Relaxed structures from a DFT study of a regular Si-Si bond near the interface of SiO2 on Si(001)

They can include metastable forms and reference structures, such as a clean host or a free molecule. Learned potentials proposed many of the starting structures, and made any amorphous part.

A reaction's end (H7O86Si166, charge +1), relaxed in HSE06:
259
Lattice="12.1738 0 0 0 12.1738 0 -0.3008 0.1299 29.8115" pbc="T T T"
O 0.975 8.346 0.024
O 5.985 6.086 0.143
O 3.82 1.385 0.241
Si 9.381 11.284 0.155
Si 2.474 8.96 0.427
O 10.433 10.126 0.523
Si 2.27 0.926 0.57
Si 5.293 1.926 0.717
Si 4.485 5.554 0.66
Si 11.74 7.715 0.665
Si 7.151 10.59 0.713
Si 11.921 3.914 0.764
Si 7.444 6.601 0.773
Si 9.581 3.297 0.936
O 9.892 0.36 1.012
Si 2.333 10.987 1.708
Si 3.52 7.343 1.841
Si 6.102 0.097 1.965
Si 1.126 2.437 1.977
Si 12.101 5.884 1.993
Si 7.22 8.6 1.997
Si 10.927 9.457 1.962
Si 4.826 3.739 2.088
Si 8.431 4.953 2.096
Si 9.675 1.41 2.256
Si 0.535 10.427 3.197
Si 4.171 11.559 3.178
Si 2.926 3.146 3.337
Si 1.765 6.65 3.275
Si 5.319 8.008 3.269
Si 6.638 4.282 3.442
Si 10.268 5.568 3.421
Si 9.067 9.097 3.373
Si 7.816 0.689 3.457
Si 11.598 1.786 3.477
Si 3.55 1.227 4.583
Si 1.133 8.553 4.565
Si 10.888 3.682 4.714
Si 2.366 4.925 4.737
Si 5.997 6.182 4.666
Si 4.757 9.807 4.656
Si 8.449 10.966 4.698
Si 7.21 2.48 4.812
Si 9.664 7.346 4.798
Si -0.04 12.115 4.75
Si 1.788 0.615 6.039
Si 5.334 1.836 6.039
Si 11.535 7.978 6.045
Si 2.934 9.158 5.994
Si 6.6 10.371 6.033
Si 9.072 3.078 6.093
Si 0.528 4.311 6.065
Si 4.201 5.535 6.055
Si 7.804 6.74 6.08
Si 10.268 11.562 6.069
Si 9.673 1.235 7.411
Si 1.147 2.46 7.382
Si 4.778 3.681 7.392
Si 8.432 4.906 7.426
Si -0.067 6.138 7.408
Si 3.57 7.357 7.395
Si 7.208 8.563 7.427
Si 10.883 9.761 7.437
Si 2.361 10.97 7.396
Si 5.988 12.198 7.394
Si 7.825 0.643 8.742
Si 2.959 3.083 8.749
Si 11.497 1.863 8.752
Si 6.601 4.276 8.765
Si 10.273 5.526 8.758
Si 1.757 6.729 8.76
Si 5.391 7.942 8.78
Si 9.046 9.148 8.784
Si 0.534 10.4 8.77
Si 4.174 11.576 8.759
Si -0.074 0.06 10.123
Si 3.562 1.25 10.097
Si 7.232 2.463 10.118
Si 10.898 3.697 10.112
Si 2.374 4.902 10.118
Si 5.987 6.095 10.138
Si 9.637 7.307 10.141
Si 1.123 8.552 10.098
Si 4.785 9.77 10.123
Si 8.436 11.003 10.105
Si 5.391 1.85 11.448
Si 2.948 9.141 11.444
Si 1.745 0.667 11.484
Si 9.062 3.107 11.466
Si 0.568 4.279 11.473
Si 4.17 5.497 11.522
Si 7.815 6.679 11.51
Si 11.478 7.93 11.458
Si 6.61 10.402 11.462
Si 10.258 11.633 11.457
Si 5.996 0.055 12.825
Si 9.678 1.303 12.821
Si 4.804 3.641 12.849
Si -0.035 6.105 12.806
Si 7.186 8.552 12.78
Si 10.83 9.771 12.763
Si 2.329 10.965 12.764
Si 1.185 2.488 12.892
Si 8.443 4.865 12.918
Si 3.53 7.35 12.85
Si 8.986 9.204 14.107
Si 0.498 10.327 14.082
Si 4.139 11.558 14.12
Si 7.826 0.754 14.157
Si 11.495 1.907 14.208
Si 10.354 5.513 14.178
Si 1.734 6.699 14.242
Si 5.372 7.982 14.155
Si 3.047 3.017 14.285
Si 6.575 4.225 14.276
Si 9.716 7.407 15.416
Si 8.369 11.071 15.425
Si -0.102 12.154 15.409
Si 5.975 6.167 15.478
Si 1.05 8.547 15.548
Si 4.771 9.788 15.531
Si 3.588 1.101 15.616
Si 10.923 3.717 15.631
Si 2.499 4.898 15.596
Si 7.144 2.394 15.745
Si 7.942 6.596 16.636
Si 10.28 11.437 16.711
Si 1.775 0.1 16.793
Si 2.833 9.355 16.803
Si 6.437 10.93 16.756
Si 8.886 3.561 16.876
Si 0.682 4.324 16.926
Si 11.246 8.462 16.867
Si 5.531 1.041 16.988
Si 4.306 5.574 17.001
O 8.293 5.071 17.111
O 10.735 9.956 17.235
O 2.326 10.821 17.305
O 0.401 5.769 17.618
H 4.793 4.35 17.703
H 10.037 0.143 17.884
O 7.845 7.632 17.892
O 3.079 8.423 18.141
O 1.268 0.759 18.191
O 1.052 3.338 18.173
O 6.875 10.159 18.152
O 9.221 3.111 18.416
O 11.33 7.839 18.373
Si 4.148 7.301 18.635
Si 11.696 6.349 18.837
Si 7.025 8.681 18.792
Si 1.588 2.086 19.032
O 10.364 5.468 18.993
O 5.541 8.07 18.953
Si 4.601 1.327 19.198
O 3.197 2.18 19.234
Si 9.664 4.146 19.587
O 4.306 12.013 19.813
O 3.721 6.721 20.117
O 5.627 2.099 20.188
O 0.384 6.361 20.183
O 7.827 8.83 20.186
O 0.784 1.974 20.435
O 8.402 4.629 20.444
O 10.753 3.402 20.482
H 2.11 11.005 20.608
O 6.078 5.734 20.795
O 10.59 0.869 21.145
O 7.998 1.462 21.108
H 2.406 7.971 21.062
O 8.716 11.144 21.14
Si 3.445 11.389 21.059
Si 11.538 2.193 21.168
Si 4.702 6.356 21.371
Si 6.541 2.016 21.513
Si 7.261 4.914 21.519
Si 8.107 9.698 21.516
Si 9.115 0.436 21.658
Si 0.539 6.977 21.657
O 1.724 8.064 21.732
O 4.193 10.098 21.688
O 6.704 3.512 22.104
O 11.343 7.701 22.092
O 3.34 0.342 22.221
O 5.042 7.692 22.206
O 4.006 5.228 22.291
O 6.709 9.81 22.309
O 9.166 9.02 22.512
O 5.851 1.077 22.65
O 0.789 5.713 22.634
Si 5.223 9.252 22.576
O 11.784 2.654 22.701
O 7.766 5.808 22.775
Si 4.326 1.132 23.215
O 3.886 2.679 23.179
O 9.978 4.57 23.201
Si 10.363 8.244 23.228
O 9.051 0.517 23.28
Si 3.878 4.231 23.554
Si 11.021 3.514 23.834
Si 8.956 5.636 23.849
O 9.718 7.033 24.095
Si 1.09 5.322 24.158
O 4.986 9.422 24.186
O 2.47 4.522 24.272
O 11.187 9.174 24.276
O 11.329 0.237 24.473
Si 9.883 0.939 24.583
O 5.048 4.524 24.647
O 4.231 0.455 24.694
O 10.126 2.523 24.742
O -0.073 4.334 24.712
O 1.166 6.672 25.029
O 1.696 11.941 25.023
O 4.765 7.053 25.149
O 8.41 5.106 25.272
Si 5.399 8.5 25.442
O 7.044 8.494 25.61
Si 0.218 12.141 25.642
Si 4.93 5.604 25.838
Si 3.093 12.268 25.784
O 9.12 0.443 25.904
Si 11.18 9.349 25.884
O 9.594 9.277 26.279
O 11.872 10.748 26.336
Si 1.162 7.364 26.479
O 2.295 8.518 26.519
O 0.317 1.296 26.601
O -0.264 8.123 26.65
Si 8.039 9.321 26.551
Si 7.743 5.111 26.725
O 6.275 5.765 26.712
O 2.908 1.381 26.755
O 3.695 5.197 26.769
O 7.471 10.799 26.777
O 3.351 11.004 26.756
O 4.843 8.976 26.894
Si 8.309 12.143 27.186
O 7.483 3.62 27.252
Si 3.341 9.482 27.279
Si 1.561 1.913 27.484
O 1.755 3.534 27.643
O 1.421 6.195 27.585
O 7.308 1.088 27.739
O 8.699 6.013 27.706
Si 2.497 4.983 27.819
O 7.98 8.557 28.112
Si 7.301 2.548 28.436
O 9.295 11.711 28.384
H 7.261 8.92 28.665
O 1.278 1.205 28.913
Si 8.736 7.1 28.897
O 3.039 9.382 28.866
H -0.17 4.272 29.16
H 6.128 10.43 29.239
O 5.904 2.598 29.262
O 3.186 5.158 29.276
O 10.235 7.509 29.332
O 8.567 2.818 29.389
